Relaxed structures: amorphous SiO2/HfO2 with an oxide layer of 50% Ba and 50% U

Each slab has the added oxide between SiO2 below and HfO2 above. Learned potentials melted, quenched and relaxed it. DFT then relaxed only its middle, for up to 12 steps.

A slab (Ba4Hf24O112Si24U4), relaxed in r2SCAN:
168
Lattice="10.5 0 0 0 10.5 0 0 0 30" pbc="T T F"
O 3.533 9.895 5.212
O 1.272 0.677 5.301
O 3.287 2.171 5.268
O 3.229 7.18 5.562
O 9.991 2.781 5.655
Si 2.821 0.724 5.815
O 2.45 4.68 5.779
O 9.232 0.253 6.004
O 5.011 3.895 5.956
Si 0.002 1.269 6.062
O 7.404 2.807 6.111
Si 3.462 3.5 6.175
Si 3.416 8.642 6.243
Si 2.376 6.126 6.473
Si 8.826 3.444 6.583
O 0.836 6.633 6.635
O 8.62 5.064 6.682
Si 6.089 3.212 6.959
O 1.993 8.897 7.039
O 7.237 9.408 7.13
O 4.726 8.61 7.176
Si 8.752 9.887 7.304
O 3.221 0.674 7.421
O 6.768 6.92 7.375
O 9.786 8.64 7.476
O 0.48 1.343 7.622
Si 0.744 7.982 7.565
O 5.498 1.942 7.781
O 3.233 3.182 7.774
Si 7.53 5.58 7.798
Si 6.188 8.374 7.794
O 6.457 4.384 8.01
O 3.021 6.167 7.988
O 9.069 2.975 8.125
Si 3.953 1.817 8.323
O 8.807 0.345 8.623
Si 9.789 1.639 8.682
O 8.428 5.878 9.089
O 1.168 7.639 9.116
Si 2.541 6.739 9.441
O 6.123 8.489 9.4
O 3.773 1.747 9.909
O 3.731 7.596 10.12
O 10.154 1.715 10.232
O 2.102 5.549 10.382
Si 8.635 5.371 10.618
Si 4.983 8.544 10.581
O 9.766 4.205 10.687
O 4.494 10.067 10.651
O 1.858 10.456 10.762
Si 3.265 0.568 11
O 1.644 3.118 11.18
O 7.257 4.9 11.23
Ba 10.268 9.453 11.2
Si 0.049 2.943 11.272
O 9.378 6.671 11.313
Ba 6.016 2.651 11.393
Si 2.493 4.48 11.561
O 4.055 4.293 11.709
O 5.591 8.187 12.02
O 6.824 0.192 12.325
O 3.544 1.134 12.54
O 10.027 2.486 12.723
O 1.734 5.022 12.885
Si 9.296 6.975 12.914
O 8.189 8.134 12.994
Ba 5.694 5.75 13.149
O 0.238 7.375 13.498
O 9.223 10.485 13.458
O 8.75 5.616 13.603
U 6.644 9.461 13.685
O 6.223 3.321 13.848
O 1.355 0.489 13.963
Si 2.952 0.738 14.037
O 3.393 6.924 14.231
U 9.907 1.33 14.518
Hf 1.532 6.074 14.498
O 3.853 10.008 14.618
O 5.671 8.003 14.678
O 7.516 1.337 15.076
O 3.147 1.991 15.142
Si 7.089 2.905 15.107
O 8.645 3.527 15.089
Si 8.856 5.131 15.136
O 7.614 9.272 15.413
O 0.607 2.617 15.568
O 2.458 4.564 15.551
O 10.341 5.491 15.696
U 3.885 7.939 15.826
Si 2.144 3.064 15.922
O 7.685 5.806 15.969
O 1.95 7.292 16.266
O 10.02 0.352 16.405
O 6.42 3.452 16.519
O 5.277 6.526 17.046
O 9.909 8.16 17.022
O 4.611 9.141 17.138
Ba 4.99 1.449 17.24
Hf 8.511 9.545 17.166
O 2.194 2.778 17.549
Hf 0.074 6.457 17.561
Hf 6.797 5.178 17.671
O 7.091 0.337 18.031
O 9.361 2.502 18.102
U 0.329 1.316 18.321
O 8.876 5.522 18.329
O 7.524 8.191 18.347
O 1.542 5.484 18.578
Hf 5.387 7.807 18.744
O 1.975 0.358 18.772
O 3.452 7.431 18.895
O 4.331 3.86 19.042
O 9.436 10.477 18.996
O 7.01 3.734 19.262
Hf 2.335 3.874 19.467
O 6.422 6.289 19.491
O 0.017 7.336 19.552
O 5.331 9.544 19.84
O 0.509 2.961 19.852
Hf 8.471 7.142 19.945
Hf 7.292 0.156 19.956
Hf 8.975 3.597 20.024
O 5.513 1.435 20.115
Hf 1.994 7.126 20.123
Hf 3.684 0.146 20.358
Hf 5.458 3.334 20.497
O 8.118 1.918 20.749
O 3.044 2.064 20.698
O 2.653 5.358 20.814
O 7.949 8.899 20.795
O 2.627 8.991 20.802
O 8.456 5.341 20.859
O 4.216 0.161 22.399
O 9.468 0.152 22.413
O 4.217 3.659 22.4
O 9.47 3.653 22.416
O 4.218 7.16 22.396
O 9.469 7.155 22.417
O 1.689 0.156 22.595
O 6.941 0.165 22.606
O 1.692 3.659 22.598
O 6.943 3.661 22.605
O 1.689 7.158 22.593
O 6.945 7.163 22.605
Hf 2.809 1.908 22.881
Hf 8.06 1.911 22.9
Hf 2.808 5.41 22.88
Hf 8.06 5.411 22.901
Hf 2.808 8.908 22.878
Hf 8.059 8.914 22.899
Hf 0.227 0.154 23.993
Hf 5.468 0.164 23.988
Hf 0.229 3.655 23.995
Hf 5.47 3.662 23.988
Hf 0.228 7.156 23.995
Hf 5.47 7.163 23.985
O 1.379 1.905 24.412
O 4.178 1.915 24.356
O 6.62 1.915 24.423
O 9.437 1.905 24.369
O 1.375 5.41 24.413
O 4.177 5.416 24.354
O 6.617 5.413 24.417
O 9.432 5.404 24.373
O 1.376 8.903 24.413
O 4.177 8.913 24.352
O 6.617 8.915 24.418
O 9.432 8.912 24.372

A slab (Ba4Hf24O112Si24U4), relaxed in r2SCAN:
168
Lattice="10.5 0 0 0 10.5 0 0 0 30" pbc="T T F"
O 6.418 1.572 5.205
O 6.151 4.342 5.231
O 4.098 6.416 5.206
O 1.29 6.825 5.25
O 8.534 3.008 5.378
O 9.166 7.465 5.351
O 7.341 9.453 5.512
O 0.769 2.7 5.777
Si 6.956 3.012 5.774
O 10.021 4.987 5.84
Si 5.498 5.743 5.838
O 6.619 6.899 5.782
O 4.811 10.078 5.77
Si 2.75 7.057 5.945
Si 6.309 0.128 5.964
Si 10.364 6.546 5.981
Si 7.791 7.989 6.065
O 2.642 0.963 6.235
Si 9.867 3.431 6.186
O 2.774 8.665 6.176
Si 3.431 10.082 6.599
Si 2.055 2.389 6.733
O 3.116 3.634 6.754
O 5.06 5.32 7.345
O 2.64 6.227 7.339
O 6.863 2.955 7.408
O 6.517 0.387 7.549
O 10.346 6.828 7.591
Si 3.524 4.917 7.698
O 8.091 8.083 7.673
O 9.66 3.035 7.76
O 3.594 10.123 8.205
O 1.585 2.335 8.291
Si 6.589 1.735 8.435
Si 9.029 7.041 8.512
O 8.13 5.674 8.686
Si 0.277 3.078 8.951
O 5.092 1.726 9.139
O 3.471 4.617 9.27
Si 4.303 0.327 9.444
O 0.824 4.512 9.467
O 7.633 1.673 9.671
Ba 6.15 6.586 9.877
O 9.292 7.704 9.968
O 5.325 9.601 9.954
O 10.162 2.259 10.213
Si 2.193 4.895 10.322
O 9.391 10.275 10.258
O 2.325 6.519 10.496
Si 8.911 1.275 10.584
O 3.28 0.495 10.684
O 0.984 8.794 10.937
Si 9.873 8.867 10.913
O 5.502 9.978 11.377
O 2.367 3.992 11.601
Si 1.996 7.683 11.593
O 6.081 5.164 11.945
O 3.34 8.566 11.899
Si 3.9 10.084 11.957
O 8.757 1.417 12.203
O 9.376 8.774 12.443
Ba 4.683 3.162 12.539
O 7.157 7.442 12.463
Ba 1.068 1.823 12.832
O 1.39 6.97 12.871
O 3.774 0.486 13.23
Si 6.603 6.047 13.171
O 7.192 9.985 13.184
Si 7.991 8.575 13.281
Si 7.813 0.987 13.53
O 6.582 1.964 13.675
O 0.522 4.162 13.794
O 7.775 5.422 14.1
O 5.399 6.507 14.158
O 3.426 4.569 14.546
U 1.58 5.513 14.459
O 8.14 8.188 14.845
O 8.564 0.66 14.929
O 1.126 1.317 15.16
Ba 5.424 0.35 15.373
O 2.671 6.811 15.394
O 10.37 6.201 15.556
Hf 4.502 5.978 15.798
O 3.043 9.935 15.874
U 8.474 6.004 16.034
O 10.427 9.238 15.994
Si 2.181 0.807 16.177
O 3.414 1.922 16.378
U 8.836 9.668 16.629
O 6.432 5.906 16.661
O 8.298 4.117 16.884
O 4.509 4.243 16.963
O 4.659 7.73 17.077
O 8.196 7.7 17.435
O 6.361 2.114 17.469
Si 3.492 3.098 17.507
O 1.534 7.716 17.529
O 7.115 10.147 17.471
Hf 3.034 8.874 17.566
O 1.736 0.404 17.713
O 2.051 3.682 17.886
U 6.635 4.027 18.172
Hf 6.315 7.295 18.483
O 10.203 5.708 18.571
O 4.272 2.437 18.833
O 4.643 9.837 18.843
O 7.391 5.598 19.019
O 9.924 9.439 18.959
Hf 6.157 0.838 19.076
O 4.894 5.953 19.099
O 10.392 2.211 19.201
Hf 0.513 7.403 19.188
Hf 0.761 4.259 19.408
Hf 0.846 0.394 19.516
O 2.121 9.031 19.622
O 7.174 2.819 19.836
O 1.869 6.159 19.937
O 7.108 8.323 19.981
O 7.794 0.483 20.117
O 2.357 3.901 20.643
O 2.42 0.826 20.686
Hf 8.95 2.291 20.694
Hf 3.709 5.769 20.667
Hf 8.697 9.216 20.706
Hf 3.731 9.569 20.685
Hf 3.666 2.485 20.785
O 5.032 0.738 21.034
O 10.044 3.949 21.07
O 4.399 7.696 21.117
O 10.129 7.837 21.064
O 10.07 0.544 21.188
O 4.859 4.115 21.203
O 3.634 2.394 22.815
O 8.883 2.394 22.818
O 3.634 5.896 22.815
O 8.883 5.895 22.817
O 3.634 9.394 22.815
O 8.884 9.392 22.817
O 0.911 2.391 23.017
O 6.163 2.393 23.013
O 0.911 5.89 23.015
O 6.163 5.892 23.012
O 0.912 9.391 23.014
O 6.162 9.393 23.012
Hf 5.051 0.644 23.299
Hf 10.301 0.639 23.302
Hf 5.051 4.144 23.298
Hf 10.299 4.14 23.303
Hf 5.05 7.643 23.297
Hf 10.299 7.64 23.302
Hf 2.387 2.39 24.402
Hf 7.636 2.392 24.403
Hf 2.387 5.89 24.402
Hf 7.636 5.892 24.402
Hf 2.388 9.389 24.401
Hf 7.635 9.392 24.401
O 1.242 0.639 24.828
O 3.684 0.642 24.771
O 6.491 0.643 24.824
O 8.933 0.641 24.775
O 1.242 4.141 24.83
O 3.682 4.142 24.77
O 6.491 4.144 24.826
O 8.932 4.144 24.776
O 1.243 7.64 24.827
O 3.683 7.643 24.773
O 6.492 7.643 24.824
O 8.933 7.643 24.777

A slab (Ba4Hf24O112Si24U4), relaxed in r2SCAN:
168
Lattice="10.5 0 0 0 10.5 0 0 0 30" pbc="T T F"
O 5.259 4.156 5.234
O 2.559 4.74 5.164
O 4.433 6.752 5.178
O 10.474 4.151 5.501
Si 4.066 5.213 5.612
O 2.59 8.597 5.611
O 5.955 1.586 5.719
O 5.133 9.379 5.674
O 7.864 3.404 5.912
O 10.284 9.016 5.889
Si 4.122 8.143 6.017
Si 6.244 3.152 6.098
Si 1.242 4.993 6.116
O 0.971 6.608 6.147
O 7.634 10.082 6.175
Si 6.064 0.06 6.332
Si 1.165 8.214 6.318
Si 9.262 3.897 6.576
Si 8.955 9.348 6.814
O 3.843 5.244 7.211
O 9.126 5.378 7.218
O 8.441 7.936 7.388
O 5.896 3.523 7.644
O 4.256 7.725 7.615
O 1.379 4.453 7.667
O 5.434 0.229 7.832
O 9.848 2.943 7.79
O 1.408 8.662 7.851
O 6.817 6.023 7.992
O 9.446 10.3 8.028
Si 8.358 6.497 8.068
Si 3.867 6.323 8.405
Si 6.134 4.733 8.705
Si 0.545 3.571 8.765
Si 4.646 0.084 9.235
O 1.527 2.413 9.224
Si 2.23 8.459 9.209
O 3.427 9.53 9.194
O 2.667 6.867 9.34
O 4.842 5.45 9.414
Si 8.9 0.115 9.549
O 4.062 1.568 9.508
O 8.882 6.437 9.581
O 7.948 1.438 9.825
O 7.371 4.292 9.752
O 10.26 4.304 9.988
O 7.975 9.354 10.052
Si 2.7 2.035 10.267
Si 8.774 4.978 10.326
O 1.339 8.695 10.526
O 5.497 10.075 10.538
O 10.163 0.225 10.564
O 2.2 0.653 10.976
Si 6.914 9.635 11.262
Si 0.977 10.099 11.28
Si 7.629 1.925 11.411
O 2.934 3.145 11.35
O 6.208 2.695 11.875
O 8.681 5.338 11.872
O 8.875 2.689 11.989
O 7.402 0.439 12.119
O 6.737 8.457 12.329
Ba 2.035 4.839 12.688
O 1.027 9.986 12.851
Ba 3.703 0.276 13.14
Si 5.915 3.299 13.383
Si 8.674 4.833 13.415
O 4.631 4.29 13.699
Ba 10.272 1.597 13.795
O 7.304 4.028 13.858
O 10.091 4.286 13.977
O 8.617 6.323 14.179
O 5.324 2.059 14.344
O 2.377 2.448 14.317
U 7.517 8.154 14.398
O 8.894 9.538 14.446
O 6.098 7.131 14.771
O 6.171 9.885 15.034
Hf 3.777 3.209 15.28
O 3.583 10.307 15.777
O 0.872 10.212 15.992
O 2.752 4.753 16.15
Ba 10.018 5.702 16.316
O 9.427 1.635 16.397
O 6.79 1.946 16.42
O 8.591 8.071 16.439
O 2.642 7.34 16.473
U 5.428 0.265 16.576
U 9.57 9.893 16.671
O 4.269 2.068 17.007
O 8.144 4.121 16.994
Hf 2.478 9.215 17.162
Si 2.771 5.925 17.262
O 7.822 10.367 17.434
O 0.509 8.517 17.662
O 4.637 9.017 17.686
U 8.107 2.434 17.767
O 3.987 5.831 18.345
O 1.517 5.794 18.363
O 2.471 0.449 18.718
O 5.791 0.75 18.704
O 10.064 0.657 18.737
O 9.933 3.33 18.747
O 6.184 3.368 18.822
O 2.666 3.272 18.851
O 6.627 6.276 18.937
O 9.323 6.21 18.993
Hf 4.478 2.345 19.108
O 2.651 8.228 19.127
Hf 1.026 2.152 19.245
Hf 4.839 7.553 19.203
Hf 0.595 7.491 19.381
Si 7.939 7.219 19.566
O 9.142 8.445 19.698
O 6.749 8.491 19.674
Hf 2.712 4.89 20.263
Hf 9.712 4.687 20.418
Hf 6.268 4.766 20.363
Hf 2.691 9.915 20.458
Hf 9.732 10.225 20.472
Hf 6.104 10.263 20.454
O 4.429 3.791 20.592
O 7.997 3.783 20.62
O 4.495 9.01 20.641
O 1.012 3.668 20.667
O 0.884 8.991 20.73
O 7.931 0.633 20.833
O 4.388 1.048 20.822
O 4.432 6.301 20.833
O 0.956 1.006 20.908
O 0.977 6.176 20.896
O 7.929 6.372 20.989
O 2.693 5.081 22.552
O 6.195 5.081 22.552
O 9.696 5.081 22.551
O 2.695 10.33 22.553
O 6.193 10.331 22.553
O 9.697 10.33 22.554
O 2.695 2.356 22.746
O 6.195 2.356 22.748
O 9.692 2.356 22.745
O 2.694 7.607 22.744
O 6.194 7.607 22.747
O 9.694 7.607 22.745
Hf 0.943 1.241 23.035
Hf 4.444 1.241 23.036
Hf 7.943 1.242 23.037
Hf 0.943 6.491 23.034
Hf 4.444 6.492 23.034
Hf 7.944 6.492 23.035
Hf 2.695 3.827 24.135
Hf 6.195 3.828 24.135
Hf 9.694 3.828 24.135
Hf 2.694 9.077 24.136
Hf 6.195 9.078 24.137
Hf 9.695 9.077 24.137
O 0.943 5.122 24.508
O 4.443 5.121 24.508
O 7.946 5.121 24.508
O 0.945 10.372 24.511
O 4.444 10.371 24.512
O 7.944 10.37 24.511
O 0.943 2.68 24.558
O 4.444 2.68 24.561
O 7.944 2.679 24.564
O 0.945 7.929 24.56
O 4.443 7.929 24.56
O 7.945 7.929 24.562

A slab (Ba4Hf24O112Si24U4), relaxed in r2SCAN:
168
Lattice="10.5 0 0 0 10.5 0 0 0 30" pbc="T T F"
O 8.712 0.802 5.213
O 0.924 1.578 5.327
O 3.571 0.845 5.38
O 3.072 6.178 5.368
O 9.361 3.34 5.455
O 2.744 3.464 5.468
O 6.132 10.405 5.611
O 8.337 8.736 5.654
Si 9.87 1.815 5.792
O 0.664 5.128 5.776
O 4.128 8.732 5.838
Si 2.43 1.911 5.896
O 8.807 6.131 5.864
Si 2.249 4.91 6.017
Si 7.721 10.218 5.956
Si 4.583 10.281 6.137
Si 9.651 4.77 6.198
Si 3.612 7.319 6.425
Si 8.448 7.494 6.694
O 4.711 6.505 7.303
O 9.931 1.533 7.396
O 7.008 7.413 7.388
O 2.352 7.602 7.434
O 2.51 1.845 7.524
O 2.392 4.998 7.641
O 7.852 10.403 7.569
O 4.439 0.126 7.74
O 9.295 4.494 7.771
O 9.434 7.773 7.972
O 7.606 2.42 8.065
Si 8.604 1.15 8.249
O 6.715 4.896 8.152
Si 6.062 6.389 8.163
Si 3.667 1.329 8.542
Si 7.96 3.932 8.523
Si 2.115 6.365 8.473
O 4.771 2.489 8.918
O 0.689 6.505 9.211
Si 10.251 7.831 9.364
O 3.179 6.357 9.675
O 8.896 0.848 9.756
O 5.917 6.739 9.751
O 0.679 9.103 9.816
O 3.269 0.557 9.907
O 8.322 3.958 10.112
Si 4.365 3.126 10.425
O 2.825 3.579 10.619
O 9.182 7.689 10.588
O 5.365 4.338 10.704
O 0.314 3.649 11.081
Si 5.572 5.892 11.09
Si 2.823 6.703 11.21
Si 9.341 0.734 11.27
Si 3.916 0.429 11.428
O 0.404 0.533 11.429
Si 9.253 3.694 11.403
O 2.429 8.221 11.417
Si 1.294 9.503 11.376
O 4.567 1.971 11.58
Si 1.747 4.01 11.801
O 1.815 5.651 11.888
O 4.296 6.508 11.905
O 8.505 9.971 11.899
O 8.859 2.16 11.978
Si 9.22 8.471 12.026
O 5.097 10.075 12.061
O 6.677 5.915 12.228
O 2.533 10.454 12.179
O 8.979 4.799 12.545
O 0.246 8.775 12.463
O 8.432 7.516 13.04
Si 7.985 5.948 13.139
O 1.921 3.385 13.252
Ba 6.653 1.313 13.365
Ba 4.198 8.446 13.95
Ba 1.058 1.052 14.147
O 5.673 3.495 14.431
O 9.044 0.181 14.581
O 7.742 5.627 14.696
O 10.165 7.192 14.947
O 2.342 9.758 15.182
O 2.678 6.951 15.437
O 7.743 2.359 15.787
Ba 2.493 4.595 15.759
U 6.581 3.843 16.108
U 9.074 6.744 16.291
O 7.858 8.84 16.259
U 8.912 10.47 16.483
Hf 2.272 8.423 16.579
O 5.213 5.072 16.737
O 10.264 1.358 16.798
O 5.205 2.025 16.805
O 0.171 5.478 16.891
O 10.42 8.917 16.926
O 4.229 8.75 16.98
O 8.031 5.433 17.206
O 6.528 3.522 18.505
O 1.536 7.533 18.455
O 6.421 10.495 18.508
O 1.228 3.433 18.559
O 6.455 7.08 18.61
O 3.854 0.17 18.704
U 5.177 1.764 18.736
O 9.217 3.423 18.729
O 3.927 3.61 18.68
O 9.354 7.057 18.738
Hf 5.143 8.7 18.735
O 9.09 10.495 18.683
O 1.172 0.027 18.757
O 3.983 6.885 18.773
Hf 10.419 5.081 18.854
Hf 0.048 1.773 18.991
Hf 5.252 5.343 18.957
Hf 0.056 8.809 19.079
Hf 7.858 3.525 20.213
Hf 2.575 3.584 20.193
O 1.439 5.367 20.189
Hf 2.6 7.088 20.2
Hf 7.819 7.055 20.171
Hf 7.736 10.47 20.244
Hf 2.548 0.04 20.267
O 6.674 1.774 20.358
O 6.706 5.263 20.384
O 6.678 8.782 20.413
O 1.461 1.83 20.49
O 3.967 8.811 20.534
O 9.23 1.732 20.646
O 3.992 1.823 20.629
O 9.206 5.239 20.615
O 1.418 8.79 20.629
O 3.971 5.235 20.677
O 9.189 8.809 20.664
O 2.82 0.036 22.328
O 8.073 0.031 22.327
O 2.821 3.524 22.32
O 8.076 3.542 22.319
O 2.827 7.013 22.325
O 8.079 7.042 22.318
O 0.099 0.032 22.533
O 5.345 0.034 22.523
O 0.098 3.535 22.521
O 5.35 3.533 22.507
O 0.106 7.036 22.518
O 5.352 7.029 22.509
Hf 4.229 1.785 22.809
Hf 9.486 1.785 22.811
Hf 4.23 5.279 22.803
Hf 9.486 5.288 22.805
Hf 4.237 8.779 22.807
Hf 9.486 8.783 22.816
Hf 1.571 0.031 23.917
Hf 6.817 0.035 23.907
Hf 1.57 3.531 23.908
Hf 6.814 3.537 23.899
Hf 1.569 7.027 23.91
Hf 6.82 7.033 23.899
O 0.419 1.786 24.342
O 2.86 1.784 24.285
O 5.667 1.79 24.332
O 8.106 1.791 24.273
O 0.416 5.285 24.337
O 2.859 5.271 24.279
O 5.665 5.284 24.329
O 8.107 5.292 24.27
O 0.421 8.777 24.347
O 2.861 8.775 24.273
O 5.67 8.781 24.331
O 8.109 8.784 24.283

A slab (Ba4Hf24O112Si24U4), relaxed in r2SCAN:
168
Lattice="10.5 0 0 0 10.5 0 0 0 30" pbc="T T F"
O 4.519 5.859 5.155
O 6.736 7.377 5.294
O 4.384 8.617 5.256
O 4.951 3.143 5.489
O 8.844 5.83 5.632
O 5.227 0.574 5.691
Si 5.155 7.275 5.678
O 8.979 3.137 5.831
O 2.621 10.382 5.944
O 0.638 4.596 6.088
Si 4.517 4.554 6.146
Si 8.043 7.101 6.229
Si 4.161 9.939 6.163
O 8.569 0.456 6.337
Si 9.541 4.578 6.348
O 9.036 8.365 6.291
O 1.422 2.11 6.399
Si 5.426 1.963 6.506
O 3.075 4.313 6.839
Si 8.461 1.982 6.853
Si 1.598 0.597 6.979
Si 1.624 3.633 6.953
O 6.899 2.22 7.072
Si 9.264 9.726 7.127
O 0.322 10.137 7.172
O 5.689 4.797 7.253
O 5.017 7.252 7.304
O 7.51 6.721 7.726
O 4.37 9.854 7.803
O 4.508 1.939 7.86
O 9.303 4.631 7.981
Si 6.006 6.187 8.025
O 9.339 2.092 8.234
O 2.257 0.732 8.458
O 1.1 3.578 8.506
Si 3.866 0.668 8.644
O 8.564 9.489 8.595
Si 10.008 3.449 8.866
O 5.561 6.068 9.572
O 4.542 0.442 10.104
O 7.241 0.635 10.1
Si 8.333 9.915 10.117
O 9.801 3.874 10.395
O 3.755 4.38 10.748
O 3.278 6.928 10.746
O 9.775 10.36 10.732
Si 5.866 1.048 10.848
Si 4.49 5.835 10.776
O 1.234 8.464 11.033
O 7.785 8.632 10.976
O 5.534 2.603 11.094
O 8.97 6.253 11.448
Si 10.018 5.015 11.542
O 0.983 5.737 11.549
Si 4.12 3.158 11.738
Si 1.926 7.101 11.683
Si 0.258 9.556 11.747
O 2.957 2.014 11.784
Si 8.491 7.666 12.128
O 5.287 5.998 12.167
O 6.029 0.415 12.331
O 1.094 0.167 12.609
O 9.774 8.595 12.65
O 9.859 4.068 12.876
Ba 4.924 8.565 13.023
Si 2.353 1.163 13.074
O 2.327 7.348 13.205
O 4.382 3.673 13.267
O 8.149 1.767 13.413
O 7.532 7.386 13.365
O 7.415 4.271 13.622
Si 6.86 0.768 13.706
O 3.435 0.219 13.795
Si 8.682 3.314 13.806
Hf 5.727 5.137 13.975
O 2.034 2.281 14.22
O 7.143 9.857 14.371
O 5.894 1.552 14.763
O 4.981 6.781 14.912
Ba 0.966 4.765 15.03
O 10.066 7.042 15.111
Ba 1.605 8.943 15.131
O 9.345 3.249 15.257
U 4.029 2.359 15.436
O 9.486 9.683 15.399
U 8.433 8.106 15.465
O 5.257 3.974 15.623
O 7.356 6.54 15.91
Ba 8.139 1.371 16.54
O 2.897 3.511 16.592
O 3.737 0.919 16.736
O 3.897 8.688 16.693
U 5.299 7.184 16.966
O 6.894 8.78 17.039
O 3.842 5.903 17.315
O 0.17 8.599 17.323
Hf 3.675 9.93 18.37
O 1.74 0.334 18.53
O 6.096 5.965 18.53
O 5.572 0.379 18.611
Hf 3.349 4.285 18.607
O 8.768 0.181 18.716
O 1.569 5.482 18.712
O 8.754 2.884 18.854
O 5.298 3.265 18.864
O 8.887 5.374 18.899
O 1.765 3.001 18.969
O 8.771 8.185 19.04
O 5.148 8.338 18.951
O 2.139 8.386 19.029
U 0.177 9.415 18.991
Hf 7.051 9.422 19.169
Hf 7.134 4.28 19.296
Hf 0.058 4.243 19.39
O 3.721 5.559 20.14
O 3.63 0.37 20.246
Hf 5.309 1.636 20.302
Hf 1.978 6.831 20.347
Hf 8.783 1.494 20.389
Hf 1.938 1.553 20.364
Hf 8.847 6.747 20.432
Hf 5.314 6.845 20.437
O 0.114 0.299 20.536
O 7.071 0.369 20.631
O 7.089 2.872 20.831
O 0.114 5.589 20.802
O 7.082 5.559 20.797
O 0.16 8.066 20.781
O 7.021 8.121 20.818
O 0.03 2.811 20.868
O 3.582 2.798 20.858
O 3.638 7.919 20.989
O 1.853 1.667 22.536
O 5.345 1.665 22.538
O 8.84 1.665 22.538
O 1.849 6.923 22.512
O 5.342 6.919 22.516
O 8.841 6.92 22.512
O 1.849 4.194 22.721
O 5.345 4.192 22.732
O 8.845 4.191 22.727
O 5.354 9.448 22.713
O 8.849 9.449 22.711
O 1.851 9.45 22.71
Hf 0.098 3.079 23.019
Hf 3.596 3.076 23.024
Hf 7.094 3.078 23.025
Hf 0.1 8.334 22.99
Hf 3.601 8.331 22.991
Hf 7.1 8.33 22.994
Hf 1.852 0.41 24.114
Hf 5.352 0.41 24.117
Hf 8.85 0.409 24.116
Hf 1.848 5.672 24.101
Hf 5.345 5.672 24.108
Hf 8.847 5.672 24.103
O 0.099 1.705 24.489
O 3.598 1.704 24.498
O 7.094 1.706 24.499
O 0.099 4.524 24.537
O 3.593 4.521 24.544
O 7.097 4.524 24.542
O 0.096 6.964 24.462
O 3.594 6.963 24.469
O 7.094 6.964 24.47
O 0.101 9.761 24.528
O 3.603 9.76 24.528
O 7.104 9.761 24.533
